Relaxed crystal structures

MgSn2Sb2 (Cmc21), relaxed in r2SCAN+rVV10:
{"group": "Cmc2_1", "cell": {"a": 4.639, "b": 17.506, "c": 7.01}, "sites": [["Mg", "4a", 0, 0.0947, 0], ["Sn", "4a", 0, 0.3078, 0.1719], ["Sn", "4a", 0, 0.4712, 0.803], ["Sb", "4a", 0, 0.0714, 0.5908], ["Sb", "4a", 0, 0.3151, 0.6052]]}

Li4MgSb2 (R-3m), relaxed in r2SCAN+rVV10:
{"group": "R-3m", "cell": {"a": 4.612, "c": 22.682}, "sites": [["Li", "6c", 0, 0, 0.1318], ["Li", "6c", 0, 0, 0.3862], ["Mg", "3a", 0, 0, 0], ["Sb", "6c", 0, 0, 0.2566]]}

Li4MgSb2 (R3m), relaxed in r2SCAN+rVV10:
{"group": "R3m", "cell": {"a": 4.639, "c": 22.801}, "sites": [["Li", "3a", 0, 0, 0], ["Mg", "3a", 0, 0, 0.1397], ["Li", "3a", 0, 0, 0.386], ["Li", "3a", 0, 0, 0.6237], ["Li", "3a", 0, 0, 0.8811], ["Sb", "3a", 0, 0, 0.2632], ["Sb", "3a", 0, 0, 0.7551]]}

Sr2MgSb2 (Cmc21), relaxed in r2SCAN+rVV10:
{"group": "Cmc2_1", "cell": {"a": 4.766, "b": 17.834, "c": 7.938}, "sites": [["Sr", "4a", 0, 0.0293, 0], ["Sr", "4a", 0, 0.2027, 0.3264], ["Mg", "4a", 0, 0.4051, 0.1545], ["Sb", "4a", 0, 0.1713, 0.7423], ["Sb", "4a", 0, 0.4364, 0.7891]]}

Li3Mg5PbSb3 (R3m), relaxed in r2SCAN+rVV10:
{"group": "R3m", "cell": {"a": 4.716, "c": 46.178}, "sites": [["Li", "3a", 0, 0, 0], ["Li", "3a", 0, 0, 0.2507], ["Li", "3a", 0, 0, 0.5014], ["Mg", "3a", 0, 0, 0.1259], ["Mg", "3a", 0, 0, 0.3743], ["Mg", "3a", 0, 0, 0.6255], ["Mg", "3a", 0, 0, 0.7499], ["Mg", "3a", 0, 0, 0.8766], ["Pb", "3a", 0, 0, 0.0628], ["Sb", "3a", 0, 0, 0.3121], ["Sb", "3a", 0, 0, 0.563], ["Sb", "3a", 0, 0, 0.8142]]}

Li3Ba2MgSb4 (P-4m2), relaxed in r2SCAN+rVV10:
{"group": "P-4m2", "cell": {"a": 4.763, "c": 12.139}, "sites": [["Li", "1a", 0, 0, 0], ["Mg", "1b", 0.5, 0.5, 0], ["Li", "1c", 0.5, 0.5, 0.5], ["Li", "1d", 0, 0, 0.5], ["Ba", "2g", 0, 0.5, 0.7376], ["Sb", "2g", 0, 0.5, 0.1297], ["Sb", "2g", 0, 0.5, 0.3779]]}

La2MgSb4 (P-4m2), relaxed in r2SCAN+rVV10:
{"group": "P-4m2", "cell": {"a": 4.334, "c": 11.385}, "sites": [["La", "2g", 0, 0.5, 0.2667], ["Mg", "1a", 0, 0, 0], ["Sb", "1c", 0.5, 0.5, 0.5], ["Sb", "1d", 0, 0, 0.5], ["Sb", "2g", 0, 0.5, 0.8368]]}
